Relaxed structures from a DFT study of an adlayer of NiCp on Ni(111)

They can include metastable forms and reference structures, such as a clean host or a free molecule. Learned potentials proposed many of the starting structures, and made any amorphous part.

A slab (C5H5Ni65, net moment 39.9 μB), relaxed in rev-vdW-DF2 with the first 32 atoms held:
75
Lattice="9.8909 0 0 -4.9455 8.5658 0 0 0 25" pbc="T T F"
Ni 0 0 6
Ni 2.473 0 6
Ni 4.946 0 6
Ni 7.418 0 6
Ni -1.236 2.141 6
Ni 1.236 2.141 6
Ni 3.709 2.141 6
Ni 6.182 2.141 6
Ni -2.473 4.283 6
Ni 0 4.283 6
Ni 2.473 4.283 6
Ni 4.946 4.283 6
Ni -3.709 6.424 6
Ni -1.236 6.424 6
Ni 1.236 6.424 6
Ni 3.709 6.424 6
Ni 0 1.428 8.019
Ni 2.473 1.428 8.019
Ni 4.946 1.428 8.019
Ni 7.418 1.428 8.019
Ni -1.236 3.569 8.019
Ni 1.236 3.569 8.019
Ni 3.709 3.569 8.019
Ni 6.182 3.569 8.019
Ni -2.473 5.71 8.019
Ni 0 5.71 8.019
Ni 2.473 5.71 8.019
Ni 4.946 5.71 8.019
Ni -3.709 7.852 8.019
Ni -1.236 7.852 8.019
Ni 1.236 7.852 8.019
Ni 3.709 7.852 8.019
Ni 1.241 0.711 10.033
Ni 3.709 0.714 10.023
Ni 6.186 0.711 10.032
Ni 8.664 0.714 10.021
Ni 0.004 2.853 10.033
Ni 2.478 2.853 10.033
Ni 4.952 2.852 10.039
Ni 7.42 2.851 10.039
Ni -1.232 4.997 10.039
Ni 1.241 4.989 10.021
Ni 3.713 4.997 10.04
Ni 6.187 4.994 10.036
Ni -2.466 7.134 10.039
Ni 0.004 7.136 10.033
Ni 2.478 7.135 10.032
Ni 4.947 7.134 10.04
Ni 0.007 0.001 12.029
Ni 2.474 0.001 12.029
Ni 4.931 0.007 12.034
Ni 7.442 0.011 12.028
Ni -1.228 2.139 12.028
Ni 1.24 2.139 12.035
Ni 3.709 2.139 12.029
Ni -2.47 4.281 12.036
Ni 0.006 4.277 12.028
Ni 2.476 4.277 12.029
Ni 4.951 4.282 12.036
Ni -3.706 6.42 12.036
Ni 1.238 6.399 12.03
Ni 6.185 2.137 12.055
Ni -1.231 6.423 12.054
Ni 3.71 6.424 12.057
Ni 1.26 7.844 13.847
H 8.044 0.67 15.526
H 5.454 1.461 15.526
H 0.588 5.645 15.537
H 3.149 6.528 15.537
H -1.043 7.806 15.531
C 7.177 0.016 15.553
C 5.809 0.433 15.551
C 0.905 6.685 15.558
C 2.259 7.151 15.557
C 0.044 7.825 15.554

A slab (C5H5Ni65, net moment 40.1 μB), relaxed in rev-vdW-DF2 with the first 32 atoms held:
75
Lattice="9.8909 0 0 -4.9455 8.5658 0 0 0 25" pbc="T T F"
Ni 0 0 6
Ni 2.473 0 6
Ni 4.946 0 6
Ni 7.418 0 6
Ni -1.236 2.141 6
Ni 1.236 2.141 6
Ni 3.709 2.141 6
Ni 6.182 2.141 6
Ni -2.473 4.283 6
Ni 0 4.283 6
Ni 2.473 4.283 6
Ni 4.946 4.283 6
Ni -3.709 6.424 6
Ni -1.236 6.424 6
Ni 1.236 6.424 6
Ni 3.709 6.424 6
Ni 0 1.428 8.019
Ni 2.473 1.428 8.019
Ni 4.946 1.428 8.019
Ni 7.418 1.428 8.019
Ni -1.236 3.569 8.019
Ni 1.236 3.569 8.019
Ni 3.709 3.569 8.019
Ni 6.182 3.569 8.019
Ni -2.473 5.71 8.019
Ni 0 5.71 8.019
Ni 2.473 5.71 8.019
Ni 4.946 5.71 8.019
Ni -3.709 7.852 8.019
Ni -1.236 7.852 8.019
Ni 1.236 7.852 8.019
Ni 3.709 7.852 8.019
Ni 1.24 0.712 10.032
Ni 3.713 0.713 10.035
Ni 6.185 0.714 10.031
Ni 8.659 0.711 10.025
Ni 0.006 2.852 10.03
Ni 2.474 2.851 10.04
Ni 4.952 2.851 10.041
Ni 7.421 2.852 10.032
Ni -1.232 4.993 10.033
Ni 1.242 4.994 10.034
Ni 3.714 4.998 10.04
Ni 6.185 4.994 10.035
Ni -2.469 7.136 10.033
Ni 0.005 7.136 10.033
Ni 2.478 7.135 10.03
Ni 4.949 7.136 10.032
Ni 1.24 2.139 12.044
Ni 3.713 2.14 12.038
Ni 6.188 2.138 12.047
Ni -1.231 2.174 12.028
Ni -2.472 4.287 12.033
Ni 0.006 4.285 12.031
Ni 2.477 4.281 12.038
Ni 4.949 4.28 12.038
Ni -3.702 6.418 12.033
Ni -1.232 6.422 12.035
Ni 1.237 6.417 12.031
Ni 3.713 6.424 12.046
Ni -4.913 8.548 12.032
Ni 2.444 8.544 12.025
Ni -2.463 8.563 12.032
Ni -0.004 8.563 12.033
Ni 8.637 0.714 13.834
C 7.563 0.136 15.544
H 1.026 0.403 15.527
C -0.051 0.549 15.548
C 7.754 1.553 15.547
C -0.728 1.808 15.549
H 6.969 2.304 15.525
H -0.257 2.787 15.529
H 4.1 7.01 15.521
C 3.906 8.08 15.545
H 1.66 8.186 15.518

A slab (C5H5Ni65, net moment 40.1 μB), relaxed in rev-vdW-DF2 with the first 32 atoms held:
75
Lattice="9.8909 0 0 -4.9455 8.5658 0 0 0 25" pbc="T T F"
Ni 0 0 6
Ni 2.473 0 6
Ni 4.946 0 6
Ni 7.418 0 6
Ni -1.236 2.141 6
Ni 1.236 2.141 6
Ni 3.709 2.141 6
Ni 6.182 2.141 6
Ni -2.473 4.283 6
Ni 0 4.283 6
Ni 2.473 4.283 6
Ni 4.946 4.283 6
Ni -3.709 6.424 6
Ni -1.236 6.424 6
Ni 1.236 6.424 6
Ni 3.709 6.424 6
Ni 0 1.428 8.019
Ni 2.473 1.428 8.019
Ni 4.946 1.428 8.019
Ni 7.418 1.428 8.019
Ni -1.236 3.569 8.019
Ni 1.236 3.569 8.019
Ni 3.709 3.569 8.019
Ni 6.182 3.569 8.019
Ni -2.473 5.71 8.019
Ni 0 5.71 8.019
Ni 2.473 5.71 8.019
Ni 4.946 5.71 8.019
Ni -3.709 7.852 8.019
Ni -1.236 7.852 8.019
Ni 1.236 7.852 8.019
Ni 3.709 7.852 8.019
Ni 1.24 0.711 10.032
Ni 3.713 0.712 10.033
Ni 6.187 0.712 10.033
Ni 8.66 0.71 10.03
Ni 0.004 2.853 10.025
Ni 2.477 2.854 10.032
Ni 4.949 2.854 10.035
Ni 7.422 2.855 10.031
Ni -1.234 4.994 10.032
Ni 1.242 4.993 10.03
Ni 3.711 4.992 10.04
Ni 6.189 4.992 10.041
Ni -2.47 7.135 10.035
Ni 0.004 7.134 10.033
Ni 2.478 7.135 10.034
Ni 4.95 7.139 10.04
Ni 1.268 2.123 12.033
Ni 3.718 2.138 12.032
Ni 6.178 2.139 12.033
Ni 8.627 2.119 12.026
Ni -2.466 4.279 12.048
Ni 0.006 4.317 12.027
Ni 2.476 4.28 12.045
Ni 4.95 4.281 12.038
Ni -3.706 6.421 12.038
Ni -1.236 6.428 12.033
Ni 1.243 6.427 12.031
Ni 3.714 6.421 12.038
Ni -4.941 8.565 12.045
Ni -2.465 8.559 12.033
Ni 0.004 8.563 12.035
Ni 2.473 8.558 12.031
Ni -0.017 2.861 13.834
H 0.926 0.76 15.523
H 8.166 1.311 15.519
C 0.479 1.75 15.546
C -0.92 2.042 15.544
C 1.19 2.993 15.548
H 2.27 3.111 15.528
C -1.077 3.464 15.546
H -2.021 4.003 15.524
C 0.228 4.051 15.548
H 0.449 5.115 15.526

A slab (C5H5Ni65, net moment 39.4 μB), relaxed in rev-vdW-DF2 with the first 32 atoms held:
75
Lattice="9.8909 0 0 -4.9455 8.5658 0 0 0 25" pbc="T T F"
Ni 0 0 6
Ni 2.473 0 6
Ni 4.946 0 6
Ni 7.418 0 6
Ni -1.236 2.141 6
Ni 1.236 2.141 6
Ni 3.709 2.141 6
Ni 6.182 2.141 6
Ni -2.473 4.283 6
Ni 0 4.283 6
Ni 2.473 4.283 6
Ni 4.946 4.283 6
Ni -3.709 6.424 6
Ni -1.236 6.424 6
Ni 1.236 6.424 6
Ni 3.709 6.424 6
Ni 0 1.428 8.019
Ni 2.473 1.428 8.019
Ni 4.946 1.428 8.019
Ni 7.418 1.428 8.019
Ni -1.236 3.569 8.019
Ni 1.236 3.569 8.019
Ni 3.709 3.569 8.019
Ni 6.182 3.569 8.019
Ni -2.473 5.71 8.019
Ni 0 5.71 8.019
Ni 2.473 5.71 8.019
Ni 4.946 5.71 8.019
Ni -3.709 7.852 8.019
Ni -1.236 7.852 8.019
Ni 1.236 7.852 8.019
Ni 3.709 7.852 8.019
Ni 1.239 0.715 10.029
Ni 3.712 0.718 10.01
Ni 6.209 0.738 10.041
Ni 2.479 2.85 10.035
Ni 7.418 2.852 10.047
Ni -1.229 4.997 10.028
Ni 1.243 4.987 10.026
Ni 3.71 4.995 10.028
Ni 6.181 5 10.022
Ni -2.465 7.143 10.04
Ni 0.009 7.122 9.998
Ni 4.947 7.138 10.024
Ni 8.648 0.709 10.057
Ni -0.012 2.838 10.056
Ni 4.966 2.845 10.059
Ni 2.474 7.16 10.053
Ni 0.035 8.508 11.902
Ni 1.24 2.136 12.04
Ni 3.693 2.152 12.039
Ni -2.464 4.333 11.995
Ni 0.003 4.285 12.03
Ni 2.472 4.278 12.031
Ni 4.933 4.311 12.021
Ni -3.704 6.435 12.032
Ni -1.23 6.434 12.05
Ni 1.241 6.39 12.016
Ni 3.717 6.42 12.022
Ni -4.92 8.55 12.013
Ni 2.471 0 12.069
Ni -1.235 2.141 12.088
Ni 6.161 2.208 12.197
Ni 2.446 8.527 12.177
Ni 4.069 0.573 13.809
C 7.45 1.623 13.872
H 8.491 2.016 14.001
C 7.127 0.231 14.2
C 6.309 2.447 14.244
H 6.396 3.513 14.464
H 2.951 8.089 14.523
C 5.823 0.242 14.876
C 5.349 1.592 14.94
H 0.568 7.99 15.53
H 4.639 1.994 15.671

A slab (C5H5Ni65, net moment 40.1 μB), relaxed in rev-vdW-DF2 with the first 32 atoms held:
75
Lattice="9.8909 0 0 -4.9455 8.5658 0 0 0 25" pbc="T T F"
Ni 0 0 6
Ni 2.473 0 6
Ni 4.946 0 6
Ni 7.418 0 6
Ni -1.236 2.141 6
Ni 1.236 2.141 6
Ni 3.709 2.141 6
Ni 6.182 2.141 6
Ni -2.473 4.283 6
Ni 0 4.283 6
Ni 2.473 4.283 6
Ni 4.946 4.283 6
Ni -3.709 6.424 6
Ni -1.236 6.424 6
Ni 1.236 6.424 6
Ni 3.709 6.424 6
Ni 0 1.428 8.019
Ni 2.473 1.428 8.019
Ni 4.946 1.428 8.019
Ni 7.418 1.428 8.019
Ni -1.236 3.569 8.019
Ni 1.236 3.569 8.019
Ni 3.709 3.569 8.019
Ni 6.182 3.569 8.019
Ni -2.473 5.71 8.019
Ni 0 5.71 8.019
Ni 2.473 5.71 8.019
Ni 4.946 5.71 8.019
Ni -3.709 7.852 8.019
Ni -1.236 7.852 8.019
Ni 1.236 7.852 8.019
Ni 3.709 7.852 8.019
Ni 1.239 0.711 10.035
Ni 3.713 0.71 10.033
Ni 6.187 0.711 10.034
Ni 8.659 0.715 10.04
Ni 0.003 2.853 10.032
Ni 2.476 2.853 10.033
Ni 4.951 2.854 10.033
Ni 7.424 2.852 10.03
Ni -1.232 4.994 10.025
Ni 1.24 4.995 10.032
Ni 3.713 4.995 10.035
Ni 6.185 4.996 10.031
Ni -2.47 7.135 10.032
Ni 0.006 7.135 10.03
Ni 2.474 7.134 10.04
Ni 4.952 7.134 10.041
Ni 2.474 0.004 12.033
Ni 4.952 0.003 12.031
Ni -1.232 2.141 12.046
Ni 1.244 2.135 12.033
Ni 3.714 2.139 12.035
Ni 6.182 2.134 12.032
Ni 0.032 4.265 12.033
Ni 2.482 4.28 12.032
Ni 4.942 4.28 12.033
Ni 7.39 4.261 12.025
Ni -3.703 6.421 12.047
Ni 1.24 6.422 12.044
Ni 3.713 6.423 12.038
Ni -1.231 6.457 12.027
Ni -4.942 8.563 12.038
Ni 2.477 8.563 12.038
Ni -1.253 5 13.834
H -0.863 2.73 15.524
C -1.05 3.801 15.546
H 6.597 3.925 15.518
C -2.333 4.433 15.544
H 1.024 4.674 15.528
C -0.052 4.827 15.548
C -2.13 5.848 15.545
C -0.719 6.092 15.547
H -2.909 6.606 15.522
H -0.241 7.067 15.526

A slab (C10H10Ni66, net moment 40.1 μB), relaxed in rev-vdW-DF2 with the first 32 atoms held:
86
Lattice="9.8909 0 0 -4.9455 8.5658 0 0 0 25" pbc="T T F"
Ni 0 0 6
Ni 2.473 0 6
Ni 4.946 0 6
Ni 7.418 0 6
Ni -1.236 2.141 6
Ni 1.236 2.141 6
Ni 3.709 2.141 6
Ni 6.182 2.141 6
Ni -2.473 4.283 6
Ni 0 4.283 6
Ni 2.473 4.283 6
Ni 4.946 4.283 6
Ni -3.709 6.424 6
Ni -1.236 6.424 6
Ni 1.236 6.424 6
Ni 3.709 6.424 6
Ni 0 1.428 8.019
Ni 2.473 1.428 8.019
Ni 4.946 1.428 8.019
Ni 7.418 1.428 8.019
Ni -1.236 3.569 8.019
Ni 1.236 3.569 8.019
Ni 3.709 3.569 8.019
Ni 6.182 3.569 8.019
Ni -2.473 5.71 8.019
Ni 0 5.71 8.019
Ni 2.473 5.71 8.019
Ni 4.946 5.71 8.019
Ni -3.709 7.852 8.019
Ni -1.236 7.852 8.019
Ni 1.236 7.852 8.019
Ni 3.709 7.852 8.019
Ni 1.237 0.715 10.027
Ni 3.713 0.717 10.004
Ni 6.212 0.733 10.028
Ni 2.482 2.846 10.042
Ni 7.42 2.857 10.045
Ni -1.229 5.005 10.04
Ni 1.242 4.987 10.03
Ni 3.709 4.993 10.025
Ni 6.18 4.995 10.019
Ni -2.465 7.137 10.038
Ni 0.002 7.118 10.009
Ni 4.946 7.136 10.024
Ni 8.655 0.707 10.06
Ni -0.014 2.844 10.057
Ni 4.961 2.839 10.059
Ni 2.47 7.158 10.053
Ni 0.046 8.531 11.892
Ni 2.462 0.028 12.04
Ni 1.233 2.147 12.035
Ni -2.463 4.331 12
Ni 0.001 4.293 12.037
Ni 2.471 4.272 12.038
Ni 4.923 4.295 12.013
Ni 1.235 6.392 12.024
Ni 3.705 6.41 12.016
Ni 6.162 6.409 12.025
Ni -4.921 8.546 12.025
Ni -1.232 2.143 12.087
Ni 3.7 2.125 12.071
Ni -1.238 6.447 12.131
Ni 6.162 2.194 12.161
Ni 2.457 8.523 12.172
C 7.444 1.597 13.839
Ni 4.038 0.348 13.852
H 8.467 2.034 13.984
Ni -2.705 7.236 13.969
C 7.165 0.2 14.193
C 6.263 2.38 14.186
H 6.305 3.449 14.396
H 3.005 8.081 14.524
C 5.866 0.178 14.874
C 5.332 1.503 14.895
H 4.749 6.104 15.009
H 0.194 0.212 15.283
C 5.673 6.591 15.316
C -4.014 7.997 15.457
H 4.627 1.907 15.63
H -2.806 4.863 15.631
C -2.988 5.934 15.634
H 0.666 7.939 15.564
C -2.656 8.211 15.86
C -2.028 6.927 15.973
H 2.719 0.607 16.134
H -1.005 6.733 16.282

A slab (C10H10Ni66, net moment 40.1 μB), relaxed in rev-vdW-DF2 with the first 32 atoms held:
86
Lattice="9.8909 0 0 -4.9455 8.5658 0 0 0 25" pbc="T T F"
Ni 0 0 6
Ni 2.473 0 6
Ni 4.946 0 6
Ni 7.418 0 6
Ni -1.236 2.141 6
Ni 1.236 2.141 6
Ni 3.709 2.141 6
Ni 6.182 2.141 6
Ni -2.473 4.283 6
Ni 0 4.283 6
Ni 2.473 4.283 6
Ni 4.946 4.283 6
Ni -3.709 6.424 6
Ni -1.236 6.424 6
Ni 1.236 6.424 6
Ni 3.709 6.424 6
Ni 0 1.428 8.019
Ni 2.473 1.428 8.019
Ni 4.946 1.428 8.019
Ni 7.418 1.428 8.019
Ni -1.236 3.569 8.019
Ni 1.236 3.569 8.019
Ni 3.709 3.569 8.019
Ni 6.182 3.569 8.019
Ni -2.473 5.71 8.019
Ni 0 5.71 8.019
Ni 2.473 5.71 8.019
Ni 4.946 5.71 8.019
Ni -3.709 7.852 8.019
Ni -1.236 7.852 8.019
Ni 1.236 7.852 8.019
Ni 3.709 7.852 8.019
Ni 1.237 0.715 10.027
Ni 3.713 0.717 10.004
Ni 6.212 0.733 10.028
Ni 2.483 2.846 10.042
Ni 7.42 2.857 10.045
Ni -1.229 5.005 10.04
Ni 1.243 4.987 10.03
Ni 3.709 4.993 10.025
Ni 6.18 4.994 10.019
Ni -2.465 7.137 10.038
Ni 0.002 7.118 10.009
Ni 4.946 7.136 10.024
Ni 8.655 0.707 10.06
Ni -0.013 2.844 10.057
Ni 4.961 2.839 10.059
Ni 2.47 7.158 10.054
Ni 0.047 8.531 11.893
Ni 2.463 0.028 12.04
Ni 1.233 2.147 12.035
Ni -2.463 4.331 12
Ni 0.001 4.293 12.037
Ni 2.471 4.272 12.038
Ni 4.923 4.295 12.013
Ni 1.235 6.393 12.024
Ni 3.705 6.41 12.016
Ni 6.162 6.408 12.024
Ni -4.92 8.545 12.025
Ni -1.231 2.143 12.087
Ni 3.7 2.125 12.071
Ni -1.238 6.447 12.131
Ni 6.163 2.194 12.159
Ni 2.457 8.523 12.173
C 7.446 1.595 13.838
Ni 4.039 0.348 13.853
H 8.47 2.032 13.984
Ni -2.708 7.238 13.968
C 7.166 0.199 14.194
C 6.266 2.379 14.184
H 6.309 3.449 14.393
H 3.006 8.08 14.527
C 5.867 0.179 14.875
C 5.333 1.504 14.894
H 4.731 6.147 15.016
H 0.221 0.248 15.289
C 5.663 6.619 15.32
C -4 8.021 15.461
H 4.63 1.911 15.627
H 7.045 4.866 15.632
C -3.009 5.94 15.635
H 0.665 7.941 15.567
C -2.637 8.211 15.859
C -2.03 6.916 15.97
H 2.754 0.599 16.137
H -1.009 6.704 16.273

A slab (C10H10Ni66, net moment 39.6 μB), relaxed in rev-vdW-DF2 with the first 32 atoms held:
86
Lattice="9.8909 0 0 -4.9455 8.5658 0 0 0 25" pbc="T T F"
Ni 0 0 6
Ni 2.473 0 6
Ni 4.946 0 6
Ni 7.418 0 6
Ni -1.236 2.141 6
Ni 1.236 2.141 6
Ni 3.709 2.141 6
Ni 6.182 2.141 6
Ni -2.473 4.283 6
Ni 0 4.283 6
Ni 2.473 4.283 6
Ni 4.946 4.283 6
Ni -3.709 6.424 6
Ni -1.236 6.424 6
Ni 1.236 6.424 6
Ni 3.709 6.424 6
Ni 0 1.428 8.019
Ni 2.473 1.428 8.019
Ni 4.946 1.428 8.019
Ni 7.418 1.428 8.019
Ni -1.236 3.569 8.019
Ni 1.236 3.569 8.019
Ni 3.709 3.569 8.019
Ni 6.182 3.569 8.019
Ni -2.473 5.71 8.019
Ni 0 5.71 8.019
Ni 2.473 5.71 8.019
Ni 4.946 5.71 8.019
Ni -3.709 7.852 8.019
Ni -1.236 7.852 8.019
Ni 1.236 7.852 8.019
Ni 3.709 7.852 8.019
Ni 1.242 0.714 10.026
Ni 3.717 0.704 10.021
Ni 8.657 0.726 10.039
Ni -0.016 2.851 10.018
Ni 2.481 2.857 10.028
Ni -1.242 4.984 10.037
Ni 1.25 4.985 10.034
Ni 3.709 4.987 10.035
Ni 6.199 4.997 10.018
Ni -2.464 7.138 10.023
Ni 0.013 7.13 10.032
Ni 2.477 7.136 10.026
Ni 4.944 7.138 10.032
Ni 6.184 0.729 10.059
Ni 4.974 2.844 10.052
Ni 7.402 2.857 10.07
Ni 3.71 2.084 11.998
Ni 1.216 2.152 11.997
Ni 0.034 4.296 11.993
Ni 4.966 4.33 11.977
Ni -3.704 6.444 12.003
Ni -1.222 6.423 12.011
Ni 1.256 6.399 12.036
Ni 3.71 6.418 12.044
Ni 0.001 8.525 12.036
Ni 2.482 8.516 12.007
Ni -4.94 8.56 12.03
Ni -1.237 2.149 12.063
Ni 2.51 4.247 12.128
Ni 7.393 4.323 12.131
Ni -2.47 8.551 12.051
Ni 6.174 2.071 12.293
Ni 2.368 1.532 13.924
H -1.206 2.4 13.931
C 7.616 2.728 13.858
Ni 4.18 3.363 13.888
C 7.241 4.123 14.131
C 6.555 1.876 14.357
H -1.899 4.867 14.422
H 6.691 0.814 14.573
H -0.148 0.32 14.746
C 5.962 4.084 14.854
H -2.842 7.421 14.994
C 0.807 0.687 15.121
C 5.614 2.716 15.087
C -2.948 8.47 15.262
H 5.611 4.932 15.445
C 1.096 2.014 15.557
H 0.406 2.854 15.572
C 3.018 0.741 15.789
H 5.056 2.35 15.948
H 4.036 0.428 16.007
C 2.465 2.055 15.967
H 2.958 2.915 16.414

A slab (C10H10Ni66, net moment 40.1 μB), relaxed in rev-vdW-DF2 with the first 32 atoms held:
86
Lattice="9.8909 0 0 -4.9455 8.5658 0 0 0 25" pbc="T T F"
Ni 0 0 6
Ni 2.473 0 6
Ni 4.946 0 6
Ni 7.418 0 6
Ni -1.236 2.141 6
Ni 1.236 2.141 6
Ni 3.709 2.141 6
Ni 6.182 2.141 6
Ni -2.473 4.283 6
Ni 0 4.283 6
Ni 2.473 4.283 6
Ni 4.946 4.283 6
Ni -3.709 6.424 6
Ni -1.236 6.424 6
Ni 1.236 6.424 6
Ni 3.709 6.424 6
Ni 0 1.428 8.019
Ni 2.473 1.428 8.019
Ni 4.946 1.428 8.019
Ni 7.418 1.428 8.019
Ni -1.236 3.569 8.019
Ni 1.236 3.569 8.019
Ni 3.709 3.569 8.019
Ni 6.182 3.569 8.019
Ni -2.473 5.71 8.019
Ni 0 5.71 8.019
Ni 2.473 5.71 8.019
Ni 4.946 5.71 8.019
Ni -3.709 7.852 8.019
Ni -1.236 7.852 8.019
Ni 1.236 7.852 8.019
Ni 3.709 7.852 8.019
Ni 1.245 0.717 10.015
Ni 3.725 0.733 10.042
Ni 8.655 0.717 10.026
Ni 0.005 2.848 10.04
Ni 4.947 2.848 10.042
Ni -1.23 4.987 10.025
Ni 1.239 4.993 10.029
Ni 3.709 5.001 10.027
Ni 6.191 4.994 10.027
Ni -2.464 7.132 10.012
Ni 2.477 7.145 10.035
Ni 4.952 7.135 10.028
Ni 0.003 7.152 10.038
Ni 6.182 0.702 10.058
Ni 2.488 2.844 10.063
Ni 7.408 2.838 10.052
Ni -2.467 4.286 12.03
Ni 0.002 4.286 12.033
Ni 2.46 4.311 12.027
Ni 4.958 4.327 11.996
Ni -3.696 6.418 12.043
Ni -1.232 6.389 12.013
Ni 1.248 6.42 12.016
Ni 3.716 6.426 12.043
Ni -4.925 8.533 12.018
Ni -2.455 8.526 11.964
Ni 6.19 2.142 12.068
Ni -1.233 2.158 12.059
Ni 1.225 2.154 12.052
Ni -0.037 8.52 12.108
Ni 2.512 8.554 12.068
Ni 3.692 2.21 12.177
C 4.94 1.562 13.807
Ni 1.43 0.594 13.886
H 5.996 1.905 13.939
Ni 8.833 0.735 13.955
C 4.559 0.171 14.089
C 3.837 2.411 14.23
H 0.339 7.965 14.361
H 3.965 3.469 14.471
C 3.273 0.21 14.79
C 2.868 1.577 14.927
H -1.966 7.945 15.438
H 6.594 0.002 15.625
C 8.015 1.739 15.643
H 7.362 2.605 15.572
C 7.615 0.365 15.655
H 2.254 1.99 15.731
C 0.028 0.431 15.829
C -0.46 1.785 15.753
H 0.139 2.691 15.773
H 3.865 7.04 15.787
C 3.836 8.126 15.759
H 1.017 0.114 16.152

A slab (C15H15Ni67, net moment 40.7 μB), relaxed in rev-vdW-DF2 with the first 32 atoms held:
97
Lattice="9.8909 0 0 -4.9455 8.5658 0 0 0 25" pbc="T T F"
Ni 0 0 6
Ni 2.473 0 6
Ni 4.946 0 6
Ni 7.418 0 6
Ni -1.236 2.141 6
Ni 1.236 2.141 6
Ni 3.709 2.141 6
Ni 6.182 2.141 6
Ni -2.473 4.283 6
Ni 0 4.283 6
Ni 2.473 4.283 6
Ni 4.946 4.283 6
Ni -3.709 6.424 6
Ni -1.236 6.424 6
Ni 1.236 6.424 6
Ni 3.709 6.424 6
Ni 0 1.428 8.019
Ni 2.473 1.428 8.019
Ni 4.946 1.428 8.019
Ni 7.418 1.428 8.019
Ni -1.236 3.569 8.019
Ni 1.236 3.569 8.019
Ni 3.709 3.569 8.019
Ni 6.182 3.569 8.019
Ni -2.473 5.71 8.019
Ni 0 5.71 8.019
Ni 2.473 5.71 8.019
Ni 4.946 5.71 8.019
Ni -3.709 7.852 8.019
Ni -1.236 7.852 8.019
Ni 1.236 7.852 8.019
Ni 3.709 7.852 8.019
Ni 1.24 0.711 10.04
Ni 3.712 0.701 10.03
Ni 6.197 0.701 10.028
Ni 2.482 2.848 10.021
Ni 4.958 2.843 10.01
Ni -0.006 2.858 10.028
Ni 7.428 2.853 10.02
Ni 1.237 4.994 10.022
Ni 3.712 4.996 10.018
Ni 6.19 5.003 10.024
Ni 2.482 7.139 10.03
Ni 8.677 0.692 10.063
Ni -1.232 5.02 10.053
Ni -2.473 7.136 10.069
Ni -0.009 7.133 10.05
Ni 4.964 7.134 10.059
Ni 4.968 0.036 12.047
Ni -1.23 2.131 12.024
Ni 1.231 2.184 12.008
Ni 3.731 2.162 12.008
Ni 6.194 2.151 12.022
Ni 4.939 4.244 11.982
Ni 7.428 4.25 11.997
Ni 2.497 4.268 12.029
Ni 1.279 6.403 12.028
Ni 3.698 6.405 12.017
Ni 2.495 0.078 12.075
Ni -0.013 4.281 12.051
Ni 6.155 6.337 12.13
Ni 2.494 8.543 12.082
Ni -4.899 8.561 12.139
Ni -1.25 6.451 12.173
Ni 0.196 7.171 13.933
Ni 6.247 0.816 13.99
Ni 1.264 4.919 13.952
C -2.861 6.145 14.046
C 5.716 6.746 14.049
C -4.025 8.199 13.999
C -2.589 8.486 14.042
C -1.842 7.212 14.144
H 0.184 0.312 14.444
H -2.656 5.136 14.405
H 4.807 6.246 14.391
H 2.757 0.826 14.503
H 8.421 2.518 14.644
H 5.925 3.558 14.841
H 3.588 3.609 14.956
C 7.562 2.033 15.104
H 1.235 2.266 15.056
H -1.168 7.138 15.072
C 6.24 2.582 15.2
C 1.39 3.307 15.325
C 2.637 4.014 15.288
C 7.534 0.726 15.675
C 2.398 5.35 15.721
H 8.377 0.047 15.77
C 5.404 1.618 15.826
C 0.385 4.208 15.777
H 3.137 6.141 15.813
H -0.663 3.977 15.945
C 1.002 5.473 16.015
C 6.199 0.467 16.114
H 4.349 1.736 16.062
H 0.514 6.321 16.484
H 0.93 8.17 16.684

A slab (C15H15Ni67, net moment 38.6 μB), relaxed in rev-vdW-DF2 with the first 32 atoms held:
97
Lattice="9.8909 0 0 -4.9455 8.5658 0 0 0 25" pbc="T T F"
Ni 0 0 6
Ni 2.473 0 6
Ni 4.946 0 6
Ni 7.418 0 6
Ni -1.236 2.141 6
Ni 1.236 2.141 6
Ni 3.709 2.141 6
Ni 6.182 2.141 6
Ni -2.473 4.283 6
Ni 0 4.283 6
Ni 2.473 4.283 6
Ni 4.946 4.283 6
Ni -3.709 6.424 6
Ni -1.236 6.424 6
Ni 1.236 6.424 6
Ni 3.709 6.424 6
Ni 0 1.428 8.019
Ni 2.473 1.428 8.019
Ni 4.946 1.428 8.019
Ni 7.418 1.428 8.019
Ni -1.236 3.569 8.019
Ni 1.236 3.569 8.019
Ni 3.709 3.569 8.019
Ni 6.182 3.569 8.019
Ni -2.473 5.71 8.019
Ni 0 5.71 8.019
Ni 2.473 5.71 8.019
Ni 4.946 5.71 8.019
Ni -3.709 7.852 8.019
Ni -1.236 7.852 8.019
Ni 1.236 7.852 8.019
Ni 3.709 7.852 8.019
Ni 3.691 0.71 10.015
Ni 8.654 0.704 10.039
Ni 0.002 2.834 10.042
Ni 7.42 2.841 10.041
Ni 2.473 2.853 10.008
Ni -1.227 5.006 10.036
Ni 1.241 4.991 9.995
Ni 3.718 4.993 10.012
Ni 6.18 5.001 10.023
Ni -0.011 7.123 10.021
Ni 4.965 7.132 10.014
Ni 2.477 7.162 10.042
Ni 1.263 0.711 10.063
Ni 6.209 0.722 10.064
Ni 4.976 2.835 10.059
Ni -2.45 7.147 10.093
Ni 4.914 0.006 11.9
Ni 3.7 2.155 11.995
Ni 0.023 4.273 11.993
Ni 2.478 4.301 11.992
Ni 4.928 4.276 12.035
Ni 7.418 4.271 11.951
Ni 1.255 6.381 11.973
Ni 3.714 6.413 11.991
Ni -4.932 8.559 11.96
Ni -1.214 2.135 12.054
Ni 1.275 2.16 12.089
Ni 6.168 6.411 12.059
Ni 2.473 0.021 12.334
Ni 6.146 2.146 12.281
Ni -1.187 6.381 12.268
Ni 2.471 8.508 12.266
C 7.813 1.59 13.815
H -1.093 2.165 13.849
C -2.865 6.836 13.846
H 6.022 6.304 13.873
Ni 0.618 7.556 13.901
Ni 4.31 1.004 13.998
Ni 2.718 3.057 13.98
C -1.661 6.106 14.246
C 7.805 0.208 14.307
C 6.607 2.244 14.327
H -1.674 5.021 14.392
C -2.769 8.184 14.396
H 3.776 8.194 14.447
H 6.539 3.323 14.484
H 1.305 0.246 14.585
H 2.604 5.86 14.592
H 0.332 4.414 14.761
C 1.301 4.115 15.149
C 2.509 4.883 15.062
C -0.859 6.977 15.096
C 6.657 0.042 15.179
C 5.91 1.307 15.19
C -1.569 8.26 15.209
C 3.554 4.129 15.664
C 1.6 2.892 15.815
H 4.594 4.436 15.756
H -0.287 6.565 15.937
H 5.41 1.651 16.1
H 0.891 2.102 16.055
C 2.992 2.899 16.127
H 1.747 7.951 16.056
H 3.391 0.244 16.153
H 3.513 2.148 16.71
